Relaxed surfaces of Ca2Al3Ge (R-3m)

Miller indices refer to the conventional cell with roughly a = 5.5 Å, c = 14.5 Å. A slab's termination, or an adsorbate's site, needn't be the most stable one. Unless it was free, the lattice is the bulk crystal's, which may come from another functional.

A (0001) slab (18 Al, 12 Ca and 6 Ge atoms), relaxed in r2SCAN:
36
Lattice="5.509 0 0 0 9.5418 0 0 0 29.1335" pbc="T T F"
Ge 0 9.525 7.639
Ca 2.754 1.393 7.931
Ca 0 6.539 8.052
Al 0 1.604 9.723
Al 1.398 3.992 9.782
Al 4.111 3.992 9.782
Al 1.376 8.779 9.813
Al 4.133 8.779 9.813
Al 2.754 6.37 9.863
Ca 2.754 1.596 11.562
Ca 0 6.381 11.583
Ge 0 3.219 12.182
Ge 2.754 7.897 12.248
Ca 2.754 4.777 12.817
Ca 0 9.54 12.808
Al 2.754 0 14.567
Al 1.375 2.385 14.557
Al 4.134 2.385 14.557
Al 0 4.771 14.567
Al 1.375 7.157 14.576
Al 4.134 7.157 14.576
Ca 0 0.002 16.326
Ca 2.754 4.765 16.316
Ge 2.754 1.645 16.886
Ge 0 6.323 16.952
Ca 0 3.161 17.55
Ca 2.754 7.946 17.572
Al 1.376 0.762 19.32
Al 4.133 0.762 19.32
Al 2.754 3.172 19.27
Al 1.398 5.549 19.352
Al 4.111 5.549 19.352
Al 0 7.938 19.41
Ca 0 3.003 21.082
Ca 2.754 8.149 21.202
Ge 0 0.017 21.494

A (0001) slab (9 Al, 6 Ca and 3 Ge atoms), relaxed in r2SCAN with the first 6 atoms held:
18
Lattice="5.509 0 0 -2.7545 4.7709 0 0 0 28.5338" pbc="T T F"
Ge 0 3.181 12.214
Ca 0 0 12.814
Al 2.754 0 14.567
Al -1.377 2.385 14.567
Al 1.377 2.385 14.567
Ca 0 0 16.319
Ge 0 0 7.644
Ca 2.754 1.59 7.836
Al 0 1.603 9.728
Al -1.366 3.969 9.728
Al 1.366 3.969 9.728
Ca 2.754 1.59 11.574
Ge 2.754 1.59 16.964
Ca 0 3.181 17.574
Al 1.364 0.787 19.325
Al 4.145 0.787 19.325
Al 2.754 3.196 19.325
Ca 0 3.181 20.981

A (10-17) slab (36 Al, 24 Ca and 12 Ge atoms), relaxed in r2SCAN:
72
Lattice="11.018 0 0 -2.7545 12.0854 0 0 0 26.1631" pbc="T T F"
Al 8.265 2.981 7.634
Ca 2.749 8.058 7.82
Ca 8.271 8.098 7.796
Al 6.811 5.056 8.417
Al 9.717 5.058 8.414
Al 1.422 5.092 8.472
Al 4.086 5.093 8.471
Ge 2.723 11.023 8.55
Ge 8.294 11.032 8.551
Ca 0.003 2.13 8.937
Ca 5.501 2.136 8.938
Ca 8.262 0.007 9.309
Al -0.001 7.171 9.419
Al 5.512 7.182 9.402
Ca 0.003 12.077 9.466
Ge 2.754 3.283 10.078
Ge 8.257 3.436 10.307
Al -1.377 9.397 10.298
Al 1.391 9.4 10.319
Al 4.118 9.412 10.305
Al 6.887 9.405 10.287
Ca 8.26 6.535 10.999
Ca 2.76 6.538 11.064
Al 2.759 11.584 11.149
Al 8.258 11.571 11.147
Ca 0.019 4.535 11.477
Ca 5.489 4.539 11.474
Al 1.375 1.656 12.086
Al 4.133 1.654 12.097
Al 6.889 1.659 12.089
Al 9.637 1.66 12.088
Ge -0.001 7.629 12.19
Ge 5.52 7.633 12.178
Ca 0 10.858 12.824
Ca 5.508 10.85 12.807
Al 2.751 3.828 13.062
Al 8.267 3.862 13.102
Ca 8.264 8.918 13.339
Ca 2.756 8.926 13.356
Ge 0.001 0.062 13.974
Ge 5.498 0.058 13.986
Al -1.375 6.035 14.077
Al 1.381 6.031 14.075
Al 4.129 6.031 14.074
Al 6.885 6.036 14.067
Ca -0.019 3.156 14.686
Ca 5.529 3.152 14.689
Al 0.005 8.206 15.016
Al 5.504 8.192 15.014
Ca 8.258 1.152 15.099
Ca 2.758 1.156 15.164
Al 6.873 10.376 15.844
Ge 2.761 4.255 15.856
Al -1.377 10.379 15.865
Al 1.376 10.371 15.876
Al 4.146 10.364 15.858
Ge 8.264 4.408 16.086
Al 0.001 0.519 16.744
Ca 8.261 7.7 16.697
Al 5.506 0.509 16.761
Ca 2.756 7.684 16.854
Ca -0.003 5.56 17.226
Ca 5.517 5.555 17.225
Ge -0.031 8.745 17.613
Ge 5.541 8.753 17.613
Al 1.301 2.633 17.749
Al 4.207 2.635 17.746
Al 6.932 2.598 17.692
Al 9.596 2.599 17.691
Ca 5.514 11.718 18.343
Ca -0.008 11.678 18.367
Al 2.753 4.709 18.529

A (01-15) slab (30 Al, 20 Ca and 10 Ge atoms), relaxed in r2SCAN:
60
Lattice="9.6409 0 0 -3.1479 10.5587 0 0 0 27.1668" pbc="T T F"
Al 2.625 3.654 7.784
Ca 7.552 2.249 8.301
Ca 5.931 7.519 8.345
Ge 4.99 4.361 8.637
Al 1.147 1.698 8.707
Al 0.326 4.489 8.711
Ge 3.544 9.68 8.73
Ca 4.258 1.183 8.872
Ca 2.624 6.62 8.882
Al -0.542 7.073 8.876
Al -1.326 9.626 8.89
Al 5.921 10.386 9.823
Al 7.549 5.124 9.86
Ca 2.787 3.7 10.935
Ca 1.211 8.987 10.91
Al 5.984 3.217 11.045
Al 6.785 0.577 11.062
Al 5.161 5.852 11.063
Al 4.386 8.503 11.075
Ge 1.999 0.574 11.158
Ge 0.343 5.879 11.177
Ca -0.444 2.734 11.39
Ca -2.092 8.004 11.515
Al 4.441 1.308 12.329
Al 2.855 6.61 12.366
Ca 7.676 5.156 13.324
Ca 6.093 10.45 13.299
Al 2.071 2.053 13.589
Ge 6.9 2.095 13.557
Al 1.28 4.693 13.583
Al 0.488 7.333 13.578
Ge 5.3 7.291 13.61
Al -0.294 9.972 13.583
Ca 4.524 4.23 13.843
Ca 2.959 9.494 13.868
Al -0.296 2.776 14.801
Al -1.882 8.078 14.838
Ca 4.651 1.382 15.652
Ca 3.004 6.652 15.777
Ge 2.216 3.507 15.99
Ge 0.56 8.812 16.009
Al 7.814 0.883 16.091
Al 7.039 3.534 16.103
Al 6.216 6.168 16.122
Al 5.415 8.809 16.105
Ca -0.227 5.686 16.232
Ca 1.348 0.398 16.257
Al 4.651 4.262 17.307
Al 3.131 9.558 17.344
Al 3.101 2.313 18.29
Ca -0.065 2.766 18.285
Ca -1.699 8.203 18.295
Al 0.737 10.318 18.276
Ge 5.508 10.264 18.437
Al 2.233 4.897 18.455
Ge 7.21 5.025 18.53
Al 1.412 7.688 18.46
Ca 6.269 1.867 18.821
Ca 4.648 7.137 18.866
Al -0.065 5.732 19.383

A (10-11) slab (18 Al, 12 Ca and 6 Ge atoms), relaxed in r2SCAN with the first 14 atoms held:
36
Lattice="5.6788 0 0 -0.3345 9.6351 0 0 0 28.579" pbc="T T F"
Ca 1.285 2.437 12.03
Ca 3.957 7.255 12.03
Al 4.175 0.834 12.591
Al 1.169 5.651 12.591
Ca 4.06 4.048 13.152
Ca 1.053 8.865 13.152
Ge 2.672 1.668 14.851
Al 5.512 1.668 14.851
Al 1.169 4.076 14.851
Al 2.505 6.485 14.851
Ge 5.344 6.485 14.851
Al 3.841 8.894 14.851
Ca 3.957 4.105 16.549
Ca 0.95 8.923 16.549
Ca 1.255 5.61 7.539
Al 4.094 4.09 8.053
Al 1.222 8.735 8.158
Ca 1.316 2.211 8.52
Ca 4.083 7.431 8.612
Al 4.165 2.401 10.237
Al 2.853 0.034 10.322
Ge 2.671 4.796 10.312
Al 5.493 4.807 10.295
Al 1.173 7.205 10.343
Ge -0.273 9.633 10.369
Al 3.783 7.356 17.15
Al 1.142 2.515 17.163
Ca 1.046 5.709 17.652
Ca 4.054 0.91 17.965
Ge 2.225 8.143 19.338
Al 1.21 0.902 19.401
Al 2.559 3.317 19.409
Ge 5.326 3.41 19.372
Al 3.879 5.728 19.406
Al 5.191 8.125 19.397
Ca 1.024 5.735 20.928

A (11-23) slab (30 Al, 20 Ca and 10 Ge atoms), relaxed in r2SCAN:
60
Lattice="9.5418 0 0 -3.1806 10.9031 0 0 0 26.9051" pbc="T T F"
Al 6.186 3.33 7.766
Ca 1.734 1.833 8.281
Ca 0.094 7.3 8.295
Al -0.873 4.026 8.626
Al 3.933 4.157 8.738
Al -2.319 9.51 8.677
Ge 4.819 1.398 8.791
Ca 6.196 6.331 8.831
Ca 7.855 0.799 8.881
Ge 3.137 6.935 8.888
Al 2.407 9.442 8.866
Al 1.576 4.819 9.756
Al 0.03 10.223 9.785
Ca 4.808 8.749 10.827
Ca 6.393 3.305 10.913
Al 0.832 0.065 10.993
Ge 0.011 2.777 10.98
Al -0.815 5.507 10.992
Ge -1.579 8.24 11.036
Al 5.595 0.078 11.068
Al 3.957 5.564 11.093
Ca 3.181 2.281 11.352
Ca 1.524 7.709 11.423
Al 7.979 0.763 12.234
Al 6.36 6.201 12.245
Ca 1.571 4.683 13.117
Ca 0.006 10.156 13.153
Al 5.578 1.445 13.439
Al 0.817 1.461 13.422
Ge 4.771 4.175 13.453
Al -0.817 6.889 13.483
Al 3.964 6.906 13.467
Ge 3.181 9.627 13.453
Ca 7.97 3.667 13.788
Ca 6.356 9.098 13.752
Al 3.182 2.149 14.66
Al 1.563 7.587 14.671
Ca 8.018 0.641 15.482
Ca 6.36 6.069 15.553
Al 5.584 2.787 15.812
Al 3.947 8.272 15.837
Ge 1.579 0.11 15.869
Al 0.815 2.844 15.913
Ge -0.011 5.573 15.925
Al -0.832 8.286 15.912
Ca 3.149 5.046 15.992
Ca 1.553 10.504 16.078
Al 7.966 3.532 17.149
Al 6.332 9.031 17.121
Ge 6.405 1.416 18.017
Ca 1.687 7.552 18.024
Al 3.954 9.811 18.039
Ca 3.345 2.02 18.074
Ge 4.723 6.952 18.114
Al 5.609 4.193 18.167
Al -0.862 9.744 18.228
Al 0.873 4.325 18.279
Ca -0.094 1.051 18.61
Ca -1.734 6.517 18.624
Al 3.356 5.021 19.139

A (20-25) slab (36 Al, 24 Ca and 12 Ge atoms), relaxed in r2SCAN:
72
Lattice="11.018 0 0 -2.7545 12.3189 0 0 0 25.9518" pbc="T T F"
Ge 8.26 12.157 7.682
Ca 2.758 6.96 7.83
Ca 8.261 6.984 7.846
Al -1.4 9.968 8.422
Al 6.906 9.97 8.426
Al 2.795 3.858 8.522
Al 8.22 3.87 8.509
Al 1.381 9.865 8.468
Al 4.123 9.87 8.466
Ca 2.71 0.457 8.88
Ca 8.304 0.456 8.872
Ca -0.007 2.599 9.252
Ge 0.039 7.72 9.34
Ge 5.481 7.741 9.348
Ca 5.513 2.608 9.486
Al 2.75 11.594 10.092
Al 1.368 5.389 10.228
Al 9.65 5.378 10.227
Al 8.263 11.537 10.226
Al 4.144 5.407 10.256
Al 6.872 5.404 10.252
Ca 2.755 8.243 11.005
Ca 8.265 8.28 10.953
Ge 2.749 3.102 11.147
Ge 8.273 3.083 11.133
Ca 0.006 10.213 11.415
Ca 5.502 10.216 11.422
Al 1.382 0.759 12.003
Al 4.128 0.767 11.991
Al 6.887 0.772 11.979
Al 9.632 0.771 11.988
Al -0.005 6.922 12.04
Al 5.515 6.936 12.054
Ca 0.002 3.624 12.646
Ca 5.508 3.628 12.717
Ge 2.744 10.816 12.9
Ge 8.274 10.741 13.052
Ca 8.264 5.611 13.235
Ca 2.753 5.615 13.306
Al 2.76 2.316 13.912
Al 8.257 2.302 13.898
Al 1.373 8.48 13.949
Al -1.374 8.471 13.961
Al 4.14 8.468 13.964
Al 6.885 8.466 13.973
Ca -0.006 11.344 14.537
Ca 5.516 11.342 14.53
Ge 0.005 6.136 14.805
Ge 5.499 6.156 14.819
Ca 0 0.995 14.947
Ca 5.507 0.959 14.998
Al 1.387 3.849 15.724
Al 6.901 3.835 15.7
Al 9.629 3.831 15.696
Al 4.123 3.86 15.725
Al 2.755 10.02 15.726
Al 8.268 9.963 15.86
Ca 8.26 6.631 16.466
Ge 2.716 1.518 16.612
Ge 8.291 1.498 16.604
Ca 2.761 6.64 16.699
Ca 0.045 8.781 17.071
Ca 5.469 8.783 17.08
Al -0.041 5.38 17.43
Al 5.553 5.369 17.442
Al 1.4 11.589 17.53
Al 4.112 11.587 17.525
Al -1.381 11.693 17.484
Al 6.894 11.688 17.486
Ca -0.004 2.278 18.121
Ca 5.511 2.254 18.106
Ge 2.758 9.4 18.269

A (02-21) slab (30 Al, 20 Ca and 10 Ge atoms), relaxed in r2SCAN:
60
Lattice="9.932 0 0 3.0556 10.5858 0 0 0 26.7805" pbc="T T F"
Ge 3.125 10.566 7.782
Ca 6.518 3.82 8.296
Ca 8.012 9.181 8.296
Al 7.608 0.665 8.658
Al 2.408 0.751 8.683
Ca 9.999 2.865 8.723
Al 3.311 3.354 8.743
Al 8.952 6.012 8.683
Ca 11.499 8.128 8.726
Al 4.696 8.66 8.69
Al 4.072 5.978 8.755
Ge 4.953 1.455 9.82
Ge 6.511 6.696 9.828
Ca 1.559 5.282 10.78
Ca 3.071 10.58 10.858
Al 2.468 2.152 11.042
Al 7.452 2.155 10.962
Al 8.195 4.788 10.991
Al 3.954 7.458 11.038
Al 8.975 7.462 10.977
Al 9.739 10.073 10.952
Ca 4.954 4.299 11.349
Ca 6.443 9.609 11.292
Ge 9.928 2.87 12.194
Ge 11.442 8.152 12.182
Ca 5.048 1.41 13.103
Ca 6.558 6.708 13.121
Al 1.719 0.937 13.39
Al 2.477 3.586 13.384
Al 7.456 3.573 13.402
Al 3.247 6.23 13.39
Al 4.016 8.874 13.396
Al 8.969 8.887 13.378
Ca 8.322 0.464 13.677
Ca 9.868 5.752 13.659
Ge 4.984 4.309 14.599
Ge 6.498 9.59 14.587
Ca 11.472 8.161 15.431
Ca 9.983 2.852 15.488
Al 2.54 5.002 15.742
Al 4.026 10.308 15.739
Al 6.687 2.387 15.828
Al 7.451 4.998 15.804
Al 8.231 7.672 15.789
Al 8.974 10.305 15.818
Ca 3.422 1.88 15.922
Ca 4.935 7.178 16.001
Ge 8.417 0.42 16.96
Ge 9.914 5.764 16.953
Al 2.422 6.482 18.025
Al 3.183 9.106 18.037
Al 1.03 1.123 18.098
Al 5.762 1.209 18.122
Al 1.798 3.8 18.091
Ca 4.926 4.333 18.055
Al 7.474 6.449 18.097
Ca 6.427 9.595 18.058
Ca 8.414 3.279 18.485
Ca 9.907 8.64 18.485
Ge 3.369 1.894 18.998
